Relaxed structures from a DFT study of the reaction SiH2Cl* → SiH* + HCl(g) (elimination from an adsorbed fragment; the group's Cl leaves with one of its own H atoms) at two bonded surface atoms (Si-SiH2Cl and Si-H) on otherwise H-covered Si(110)

They can include metastable forms and reference structures, such as a clean host or a free molecule. Learned potentials proposed many of the starting structures, and made any amorphous part.

A slab (ClH25Si61), relaxed in r2SCAN+rVV10 with the first 24 atoms held:
87
Lattice="11.5311 0 0 0 10.8716 0 0 0 25" pbc="T T F"
H 0 0.499 6
H 3.844 0.499 6
H 7.687 0.499 6
H 1.922 3.578 6
H 5.766 3.578 6
H 9.609 3.578 6
H 0 5.934 6
H 3.844 5.934 6
H 7.687 5.934 6
H 1.922 9.014 6
H 5.766 9.014 6
H 9.609 9.014 6
Si 0 1.359 7.217
Si 3.844 1.359 7.217
Si 7.687 1.359 7.217
Si 1.922 2.718 7.217
Si 5.766 2.718 7.217
Si 9.609 2.718 7.217
Si 0 6.795 7.217
Si 3.844 6.795 7.217
Si 7.687 6.795 7.217
Si 1.922 8.154 7.217
Si 5.766 8.154 7.217
Si 9.609 8.154 7.217
Si 0 -0.001 9.129
Si 3.845 0.001 9.13
Si 7.685 0 9.13
Si 1.922 4.077 9.13
Si 5.766 4.076 9.137
Si 9.607 4.079 9.128
Si 0.001 5.433 9.128
Si 3.844 5.433 9.128
Si 7.686 5.435 9.128
Si 1.923 9.514 9.128
Si 5.765 9.513 9.131
Si 9.608 9.514 9.13
Si 3.846 1.362 11.047
Si 11.528 1.364 11.043
Si 1.922 2.718 11.049
Si 9.605 2.719 11.045
Si 0.002 6.792 11.046
Si 3.843 6.791 11.046
Si 7.686 6.795 11.045
Si 9.612 8.148 11.044
Si 1.922 8.153 11.045
Si 5.763 8.151 11.049
Si 7.684 1.358 11.051
Si 5.765 2.723 11.067
Si 3.846 0.004 12.963
Si 11.527 0.008 12.959
Si 1.921 4.072 12.973
Si 5.767 4.088 12.997
Si 9.611 4.076 12.965
Si 0.001 5.435 12.968
Si 3.837 5.439 12.971
Si 7.691 5.439 12.966
Si 1.917 9.527 12.952
Si 5.761 9.503 12.973
Si 9.614 9.507 12.961
Si 7.689 10.854 12.959
Si 7.692 1.349 14.861
Si 0.002 1.365 14.876
Si 3.848 1.359 14.882
Si 1.927 2.706 14.886
Si 5.776 2.703 14.907
Si 9.609 2.704 14.87
Si 3.81 6.823 14.868
Si 7.688 6.806 14.873
Si 11.529 6.808 14.875
Si 5.754 8.136 14.891
Si 9.608 8.15 14.877
Si 1.902 8.174 14.862
H 3.847 0.466 16.077
H 7.69 0.492 16.087
H 11.525 0.486 16.085
H 1.928 3.582 16.097
H 9.608 3.58 16.08
H 0.012 5.941 16.093
H 7.715 5.916 16.077
H 3.739 5.955 16.079
H 1.905 9.043 16.078
H 5.762 9.013 16.101
H 9.607 9.025 16.088
Si 5.961 3.698 17.037
H 5.455 5.079 17.179
H 7.374 3.654 17.487
Cl 4.877 2.517 18.345

A slab (H24Si61), relaxed in r2SCAN+rVV10 with the first 24 atoms held:
85
Lattice="11.5311 0 0 0 10.8716 0 0 0 25" pbc="T T F"
H 0 0.499 6
H 3.844 0.499 6
H 7.687 0.499 6
H 1.922 3.578 6
H 5.766 3.578 6
H 9.609 3.578 6
H 0 5.934 6
H 3.844 5.934 6
H 7.687 5.934 6
H 1.922 9.014 6
H 5.766 9.014 6
H 9.609 9.014 6
Si 0 1.359 7.217
Si 3.844 1.359 7.217
Si 7.687 1.359 7.217
Si 1.922 2.718 7.217
Si 5.766 2.718 7.217
Si 9.609 2.718 7.217
Si 0 6.795 7.217
Si 3.844 6.795 7.217
Si 7.687 6.795 7.217
Si 1.922 8.154 7.217
Si 5.766 8.154 7.217
Si 9.609 8.154 7.217
Si 7.69 0 9.133
Si 1.919 4.08 9.129
Si 5.766 4.075 9.128
Si 9.612 4.071 9.135
Si 3.845 5.432 9.12
Si 7.689 5.433 9.129
Si 11.526 5.44 9.134
Si 1.92 9.515 9.132
Si 5.767 9.517 9.129
Si 9.608 9.515 9.128
Si 0 10.87 9.128
Si 3.843 10.87 9.131
Si 1.924 2.71 11.04
Si 5.77 2.705 11.038
Si 3.842 6.813 11.02
Si 7.686 6.801 11.041
Si 0.012 1.342 11.056
Si 3.843 1.346 11.057
Si 7.69 1.355 11.057
Si 9.618 2.706 11.054
Si 11.518 6.808 11.051
Si 1.915 8.155 11.054
Si 5.77 8.166 11.053
Si 9.595 8.175 11.058
Si 5.773 4.071 12.942
Si 3.851 5.401 12.889
Si 7.663 0.061 13.025
Si 1.91 4.068 12.954
Si 9.609 4.076 12.964
Si 7.691 5.438 12.952
Si 11.529 5.437 12.958
Si 1.942 9.469 13.007
Si 5.769 9.528 12.978
Si 9.591 9.551 12.978
Si 0.012 10.851 12.982
Si 3.834 10.867 12.991
Si 3.936 6.741 14.787
Si 3.834 1.406 14.87
Si 11.497 1.365 14.873
Si 7.591 1.497 14.926
Si 1.883 2.708 14.867
Si 9.587 2.733 14.891
Si 0.005 6.778 14.886
Si 7.749 6.804 14.863
Si 1.97 8.053 14.927
Si 5.818 8.131 14.873
Si 9.646 8.17 14.867
Si 5.655 2.879 14.958
H 4.211 5.719 15.993
H 11.514 0.502 16.094
H 3.849 0.552 16.098
H 7.594 0.612 16.132
H 1.838 3.6 16.062
H 9.654 3.627 16.087
H 7.785 5.94 16.077
H 11.478 5.9 16.093
H 2.021 8.914 16.147
H 5.741 8.965 16.11
H 9.631 9.019 16.097
Si 5.297 4.46 16.784
H 3.985 3.765 17.125
